Relaxed structures: AlP

Films of AlP with (10-10) faces were cut to different thicknesses. Each has the bulk's composition, and bare surfaces. The in-plane lattice was held at the bulk's, and all atoms relaxed.

The (10-10) surface of AlP (P63/mmc), 9.3 Å film, relaxed in r2SCAN (VASP):
12
Lattice="3.5936 0 0 0 5.6976 0 0 0 21.2548" pbc="T T F"
P 0 1.424 6.426
Al 1.797 0.14 7.605
Al 1.797 2.709 7.605
P 0 4.273 8.459
P 1.797 1.424 9.698
Al 0 0 10.627
Al 0 2.849 10.627
P 1.797 4.273 11.557
P 0 1.424 12.796
Al 1.797 2.989 13.65
Al 1.797 5.557 13.65
P 0 4.273 14.829

The (10-10) surface of AlP (P63/mmc), 9.3 Å film, relaxed in PBEsol (GPAW):
12
Lattice="3.5779 0 0 0 5.7537 0 0 0 21.2548" pbc="T T F"
P 0 1.438 6.442
Al 1.789 0.134 7.617
Al 1.789 2.743 7.617
P 0 4.315 8.467
P 1.789 1.438 9.711
Al 0 0 10.627
Al 0 2.877 10.627
P 1.789 4.315 11.544
P 0 1.438 12.788
Al 1.789 3.011 13.638
Al 1.789 5.62 13.638
P 0 4.315 14.813

The (10-10) surface of AlP (P63/mmc), 12.4 Å film, relaxed in r2SCAN (VASP):
16
Lattice="3.5936 0 0 0 5.6976 0 0 0 24.3504" pbc="T T F"
P 0 1.424 6.408
Al 1.797 0.145 7.599
Al 1.797 2.704 7.599
P 0 4.273 8.454
P 1.797 1.424 9.679
Al 0 2.86 10.612
Al 0 5.686 10.612
P 1.797 4.273 11.626
P 0 1.424 12.725
Al 1.797 0.012 13.739
Al 1.797 2.837 13.739
P 0 4.273 14.671
P 1.797 1.424 15.896
Al 0 2.994 16.751
Al 0 5.553 16.751
P 1.797 4.273 17.942

The (10-10) surface of AlP (P63/mmc), 12.4 Å film, relaxed in PBEsol (GPAW):
16
Lattice="3.5779 0 0 0 5.7537 0 0 0 24.3504" pbc="T T F"
P 0 1.438 6.431
Al 1.789 0.141 7.619
Al 1.789 2.736 7.619
P 0 4.315 8.466
P 1.789 1.438 9.701
Al 0 2.891 10.618
Al 0 5.74 10.618
P 1.789 4.315 11.629
P 0 1.438 12.721
Al 1.789 0.014 13.733
Al 1.789 2.863 13.733
P 0 4.315 14.649
P 1.789 1.438 15.884
Al 0 3.018 16.731
Al 0 5.612 16.731
P 1.789 4.315 17.92

The (10-10) surface of AlP (P63/mmc), 15.5 Å film, relaxed in r2SCAN (VASP):
20
Lattice="3.5936 0 0 0 5.6976 0 0 0 27.446" pbc="T T F"
P 0 1.424 6.397
Al 1.797 0.145 7.59
Al 1.797 2.704 7.59
P 0 4.273 8.452
P 1.797 1.424 9.669
Al 0 2.855 10.61
Al 0 5.692 10.61
P 1.797 4.273 11.624
P 0 1.424 12.704
Al 1.797 0 13.723
Al 1.797 2.849 13.723
P 0 4.273 14.742
P 1.797 1.424 15.822
Al 0 0.006 16.836
Al 0 2.843 16.836
P 1.797 4.273 17.777
P 0 1.424 18.994
Al 1.797 2.994 19.856
Al 1.797 5.553 19.856
P 0 4.273 21.049

The (10-10) surface of AlP (P63/mmc), 15.5 Å film, relaxed in PBEsol (GPAW):
20
Lattice="3.5779 0 0 0 5.7537 0 0 0 27.446" pbc="T T F"
P 0 1.438 6.43
Al 1.789 0.139 7.62
Al 1.789 2.738 7.62
P 0 4.315 8.474
P 1.789 1.438 9.701
Al 0 2.885 10.626
Al 0 5.745 10.626
P 1.789 4.315 11.635
P 0 1.438 12.71
Al 1.789 0 13.723
Al 1.789 2.877 13.723
P 0 4.315 14.736
P 1.789 1.438 15.811
Al 0 0.009 16.82
Al 0 2.868 16.82
P 1.789 4.315 17.745
P 0 1.438 18.972
Al 1.789 3.016 19.826
Al 1.789 5.615 19.826
P 0 4.315 21.016

The (10-10) surface of AlP (P63/mmc), 18.6 Å film, relaxed in r2SCAN (VASP):
24
Lattice="3.5936 0 0 0 5.6976 0 0 0 30.5415" pbc="T T F"
P 0 1.424 6.386
Al 1.797 0.145 7.581
Al 1.797 2.704 7.581
P 0 4.273 8.443
P 1.797 1.424 9.657
Al 0 2.854 10.604
Al 0 5.693 10.604
P 1.797 4.273 11.618
P 0 1.424 12.691
Al 1.797 0.005 13.722
Al 1.797 2.844 13.722
P 0 4.273 14.74
P 1.797 1.424 15.801
Al 0 2.854 16.819
Al 0 5.692 16.819
P 1.797 4.273 17.851
P 0 1.424 18.924
Al 1.797 0.005 19.938
Al 1.797 2.844 19.938
P 0 4.273 20.885
P 1.797 1.424 22.098
Al 0 2.994 22.961
Al 0 5.553 22.961
P 1.797 4.273 24.155

The (10-10) surface of AlP (P63/mmc), 18.6 Å film, relaxed in PBEsol (GPAW):
24
Lattice="3.5779 0 0 0 5.7537 0 0 0 30.5415" pbc="T T F"
P 0 1.438 6.423
Al 1.789 0.14 7.615
Al 1.789 2.737 7.615
P 0 4.315 8.47
P 1.789 1.438 9.694
Al 0 2.885 10.625
Al 0 5.746 10.625
P 1.789 4.315 11.637
P 0 1.438 12.703
Al 1.789 0.006 13.729
Al 1.789 2.871 13.729
P 0 4.315 14.738
P 1.789 1.438 15.803
Al 0 2.883 16.813
Al 0 5.748 16.813
P 1.789 4.315 17.838
P 0 1.438 18.904
Al 1.789 0.008 19.916
Al 1.789 2.869 19.916
P 0 4.315 20.847
P 1.789 1.438 22.071
Al 0 3.017 22.926
Al 0 5.614 22.926
P 1.789 4.315 24.118
